Relaxed structures: P21/c Co2Al9(011) on Fm-3m Al(110)

2 cells of Co2Al9(011) on 11 of Al(110), with [1-11] along [3-34]; the film is strained by −1.3% and −2.7% in the plane and +1.3% along its normal. The learned potential PET-MAD placed the film on the substrate, for up to three pairs of terminations. DFT then relaxed up to 6 Å on each side of the interface, with the rest of the substrate held and the rest of the film rigid, and the same atoms of each slab alone.

The interface (207 Al and 24 Co atoms), relaxed in r2SCAN+rVV10:
231
Lattice="-8.4381 7.9555 0 -11.2508 -3.9777 0 0 0 40.32" pbc="T T F"
Al -14.064 0.001 6.679
Al -11.251 0.001 6.679
Al -8.438 0.001 6.679
Al -5.626 0.001 6.679
Al -2.813 0.001 6.679
Al 0 0.001 6.679
Al -16.876 3.978 6.679
Al -14.064 3.978 6.679
Al -11.251 3.978 6.679
Al -8.438 3.978 6.679
Al -5.626 3.978 6.679
Al -12.658 -1.99 7.998
Al -9.845 -1.99 7.998
Al -7.033 -1.99 7.998
Al -15.471 1.988 7.998
Al -12.658 1.988 7.998
Al -9.845 1.988 7.998
Al -7.033 1.988 7.998
Al -4.22 1.988 7.998
Al -12.658 5.965 7.998
Al -9.845 5.965 7.998
Al -7.033 5.965 7.998
Al -14.062 -0.001 9.471
Al -11.25 -0.001 9.471
Al -8.437 -0.001 9.471
Al -5.624 -0.001 9.471
Al -2.812 -0.001 9.471
Al -16.875 3.976 9.471
Al -14.062 3.976 9.471
Al -11.25 3.976 9.471
Al -8.437 3.976 9.471
Al -5.624 3.976 9.471
Al -8.437 7.954 9.471
Al -12.656 -1.991 10.84
Al -9.843 -1.991 10.84
Al -7.031 -1.991 10.84
Al -15.469 1.987 10.84
Al -12.656 1.987 10.84
Al -9.843 1.987 10.84
Al -7.031 1.987 10.84
Al -4.218 1.987 10.84
Al -12.656 5.965 10.84
Al -9.843 5.965 10.84
Al -7.031 5.965 10.84
Al -14.063 0 12.281
Al -11.251 0 12.281
Al -8.438 0 12.281
Al -5.625 0 12.281
Al -2.813 0 12.281
Al 0 0 12.281
Al -16.876 3.978 12.281
Al -14.063 3.978 12.281
Al -11.251 3.978 12.281
Al -8.438 3.978 12.281
Al -5.625 3.978 12.281
Al -9.851 -1.978 13.638
Al -12.66 -1.983 13.683
Al -7.03 -1.988 13.712
Al -12.675 2.007 13.747
Al -9.871 1.998 13.678
Al -7.02 1.979 13.683
Al -4.205 1.991 13.713
Al -12.67 5.974 13.715
Al -9.834 5.956 13.671
Al -6.99 5.963 13.723
Al -15.453 2.013 13.756
Al -8.39 3.952 15.043
Al -8.406 7.925 15.03
Al -14.059 0 15.081
Al -11.319 0.015 15.14
Al -8.489 0.049 15.095
Al -5.602 -0.024 15.126
Al -2.77 0.008 15.121
Al -11.316 4.033 15.109
Al -16.851 3.986 15.172
Al -14.056 4.036 15.182
Al -5.576 3.955 15.175
Al -9.876 -1.965 16.356
Al -9.968 2.058 16.416
Al -9.77 5.893 16.413
Al -12.616 -2.065 16.54
Al -6.961 1.905 16.497
Al -7.122 -1.785 16.579
Al -4.209 1.908 16.602
Al -15.424 2.04 16.637
Al -6.95 5.91 16.56
Al -12.66 2.027 16.723
Al -12.561 6.121 16.674
Al -8.349 3.796 17.725
Al -13.96 -0.105 17.759
Al -8.43 7.841 17.768
Al -14.199 4.352 17.923
Al -8.804 0.346 17.981
Al -11.19 3.962 17.993
Al -16.907 3.926 18.08
Al -5.544 4.022 18.138
Al -4.214 0.138 18.685
Al -9.876 -1.904 18.91
Al -10.49 6.527 18.905
Al -11.703 0.133 19.229
Al -6.541 1.621 19.168
Al -7.198 -1.276 19.329
Al -1.786 1.496 19.323
Al -13.226 2.723 19.651
Al -8.274 5.167 19.842
Al -9.197 2.364 19.917
Al -14.845 0.481 20.058
Al -13.554 5.446 20.398
Al -16.624 2.633 20.51
Al -19.259 3.701 20.453
Co -5.561 -0.038 20.64
Al -10.94 4.526 20.655
Co -11.194 -1.891 20.765
Al -9.515 -0.143 21.036
Al -4.108 1.862 20.95
Al -5.952 3.936 21.064
Al -8.852 -2.732 21.217
Al -3.313 -0.717 21.199
Al -11.437 1.871 21.317
Al -12.756 -0.498 21.831
Al -7.101 1.45 21.787
Co -12.829 3.783 21.921
Co -7.265 5.826 21.875
Al -6.891 -1.247 22.111
Al -1.364 0.829 22.1
Al -13.969 1.802 22.112
Al -8.356 3.774 22.103
Co -15.066 -0.243 22.382
Co -9.375 1.736 22.446
Al -15.159 4.088 22.448
Al -9.537 6.121 22.493
Al -10.618 -1.705 23.12
Al -5.008 0.287 23.093
Al -16.414 1.661 23.087
Al -10.747 3.657 23.206
Al -12.65 5.694 23.337
Al -18.27 3.709 23.353
Co -8.314 -2.412 23.578
Co -2.71 -0.412 23.558
Al -5.721 2.981 23.667
Al -11.282 0.967 23.754
Al -8.625 -0.027 23.902
Al -3.06 1.982 23.89
Al -13.188 3.241 24.326
Al -7.57 5.235 24.316
Al -14.328 0.589 24.566
Al -8.671 2.561 24.587
Al -6.444 -1.552 24.774
Al -0.833 0.441 24.764
Al -16.004 3.734 25.031
Al -10.379 5.723 25.031
Al -12.087 -0.956 25.474
Al -6.462 1.033 25.474
Al -9.433 -1.948 25.666
Al -3.807 0.04 25.666
Co -12.448 1.442 25.771
Co -6.822 3.43 25.771
Al -16.563 1.288 26.037
Al -10.937 3.277 26.037
Al -18.416 3.346 26.23
Al -12.79 5.334 26.23
Al -10.151 0.744 26.258
Al -4.525 2.733 26.258
Al -14.012 2.884 26.897
Al -8.387 4.873 26.897
Co -11.332 -2.716 26.961
Co -5.707 -0.727 26.961
Al -13.821 0.231 27.213
Al -8.196 2.22 27.213
Al -15.228 5.204 27.213
Al -9.602 7.193 27.213
Al -8.005 -0.433 27.527
Al -2.38 1.555 27.527
Co -16.309 3.178 27.465
Co -10.683 5.166 27.465
Al -9.225 -2.884 28.197
Al -3.6 -0.895 28.197
Al -11.865 1.707 28.169
Al -6.239 3.696 28.169
Al -11.08 -0.827 28.389
Al -5.455 1.162 28.389
Co -9.568 1.009 28.657
Co -3.943 2.998 28.657
Al -12.585 4.399 28.761
Al -6.959 6.388 28.761
Al -15.552 1.43 28.939
Al -9.927 3.419 28.939
Al -11.643 -3.289 29.365
Al -6.018 -1.301 29.365
Al -15.544 3.99 29.649
Al -9.919 5.979 29.649
Al -13.4 -0.097 29.905
Al -7.774 1.892 29.905
Al -8.779 -0.711 30.147
Al -3.154 1.277 30.147
Al -13.317 2.466 30.492
Al -7.692 4.455 30.492
Al -10.709 1.477 30.688
Al -5.083 3.465 30.688
Co -13.669 4.85 30.827
Co -8.044 6.839 30.827
Al -9.403 -3.207 31.056
Al -3.778 -1.218 31.056
Al -11.284 -1.188 31.178
Al -5.658 0.801 31.178
Al -16.96 2.223 31.279
Al -11.334 4.212 31.279
Al -6.848 -1.689 31.894
Al -1.223 0.3 31.894
Co -12.605 0.696 31.983
Co -6.98 2.685 31.983
Al -14.93 3.571 32.342
Al -9.305 5.56 32.342
Co -9.123 -1.318 32.444
Co -3.498 0.671 32.444
Al -13.447 -1.36 32.802
Al -7.822 0.629 32.802
Al -14.854 0.926 32.794
Al -9.229 2.914 32.794
Al -10.533 0.396 33.205
Al -4.908 2.385 33.205
Al -12.128 2.538 33.289
Al -18.695 3.122 33.263
Al -6.503 4.527 33.289
Al -13.07 5.111 33.263
Al -10.916 -2.286 33.612
Al -5.291 -0.297 33.612
Co -16.477 2.486 33.589
Co -10.852 4.475 33.589
Al -16.76 4.859 33.757
Al -11.135 6.848 33.757

The strained slab of P21/c Co2Al9(011) alone (108 Al and 24 Co atoms), relaxed in r2SCAN+rVV10:
132
Lattice="-8.4381 7.9555 0 -11.2508 -3.9777 0 0 0 28" pbc="T T F"
Al -11.974 -0.007 6.805
Al -6.349 1.981 6.805
Al -7.548 -0.363 7.08
Al -1.923 1.627 7.08
Al -14.19 3.219 7.246
Al -8.565 5.208 7.246
Al -14.626 0.357 7.348
Al -9.001 2.346 7.348
Al -19.253 3.699 7.731
Al -13.627 5.687 7.732
Co -11.193 -1.928 8.132
Co -5.568 0.061 8.132
Al -16.664 2.709 8.063
Al -11.039 4.698 8.063
Al -9.811 -0.056 8.411
Al -4.186 1.933 8.411
Al -8.885 -2.58 8.461
Al -3.259 -0.591 8.461
Al -11.495 2.033 8.487
Al -5.869 4.021 8.486
Al -12.72 -0.522 9.342
Al -7.095 1.467 9.342
Co -12.874 3.826 9.274
Co -7.249 5.815 9.274
Al -13.927 1.788 9.501
Al -8.301 3.776 9.501
Al -6.85 -1.223 9.575
Al -1.225 0.766 9.575
Co -15.038 -0.208 9.831
Co -9.413 1.781 9.831
Al -15.172 4.113 9.853
Al -9.547 6.102 9.853
Al -10.574 -1.684 10.497
Al -4.949 0.305 10.497
Al -16.387 1.669 10.553
Al -10.761 3.658 10.553
Al -18.242 3.731 10.665
Al -12.616 5.72 10.665
Co -8.31 -2.397 10.958
Co -2.684 -0.408 10.958
Al -11.315 1.021 11.083
Al -5.689 3.01 11.083
Al -8.65 0.003 11.289
Al -3.024 1.992 11.289
Al -13.187 3.266 11.702
Al -7.561 5.255 11.702
Al -14.283 0.607 11.967
Al -8.658 2.596 11.967
Al -6.442 -1.533 12.179
Al -0.816 0.456 12.179
Al -15.989 3.751 12.425
Al -10.364 5.74 12.425
Al -12.072 -0.939 12.868
Al -6.447 1.05 12.868
Al -9.418 -1.931 13.06
Al -3.793 0.057 13.06
Co -12.433 1.459 13.165
Co -6.808 3.447 13.165
Al -16.548 1.305 13.431
Al -10.923 3.294 13.431
Al -18.401 3.363 13.624
Al -12.776 5.351 13.624
Al -10.136 0.761 13.652
Al -4.51 2.75 13.652
Al -13.998 2.901 14.291
Al -8.372 4.89 14.291
Co -11.317 -2.699 14.355
Co -5.692 -0.71 14.355
Al -13.807 0.248 14.607
Al -8.181 2.237 14.607
Al -15.213 5.221 14.607
Al -9.587 7.21 14.607
Al -7.99 -0.416 14.921
Al -2.365 1.572 14.921
Co -16.294 3.195 14.859
Co -10.668 5.183 14.859
Al -9.21 -2.867 15.591
Al -3.585 -0.878 15.591
Al -11.85 1.724 15.563
Al -6.224 3.713 15.563
Al -11.065 -0.81 15.783
Al -5.44 1.179 15.783
Co -9.554 1.026 16.051
Co -3.928 3.015 16.051
Al -12.57 4.416 16.155
Al -6.944 6.405 16.155
Al -15.537 1.447 16.333
Al -9.912 3.436 16.333
Al -11.629 -3.272 16.759
Al -6.003 -1.284 16.759
Al -15.529 4.007 17.043
Al -9.904 5.996 17.043
Al -13.385 -0.08 17.299
Al -7.759 1.909 17.299
Al -8.765 -0.694 17.541
Al -3.139 1.294 17.541
Al -13.303 2.483 17.886
Al -7.677 4.472 17.886
Al -10.694 1.494 18.082
Al -5.069 3.482 18.082
Co -13.654 4.867 18.221
Co -8.029 6.856 18.221
Al -9.389 -3.19 18.45
Al -3.763 -1.201 18.45
Al -11.269 -1.171 18.573
Al -5.644 0.818 18.573
Al -16.945 2.24 18.673
Al -11.32 4.229 18.673
Al -6.833 -1.672 19.288
Al -1.208 0.317 19.288
Co -12.59 0.713 19.377
Co -6.965 2.702 19.377
Al -14.916 3.588 19.736
Al -9.29 5.577 19.736
Co -9.108 -1.301 19.838
Co -3.483 0.688 19.838
Al -13.433 -1.343 20.196
Al -7.807 0.646 20.196
Al -14.839 0.943 20.188
Al -9.214 2.931 20.188
Al -10.519 0.413 20.599
Al -4.893 2.402 20.599
Al -12.113 2.555 20.683
Al -18.681 3.139 20.657
Al -6.488 4.544 20.683
Al -13.055 5.128 20.657
Al -10.902 -2.269 21.006
Al -5.276 -0.28 21.006
Co -16.463 2.503 20.983
Co -10.837 4.492 20.983
Al -16.745 4.876 21.151
Al -11.12 6.865 21.151
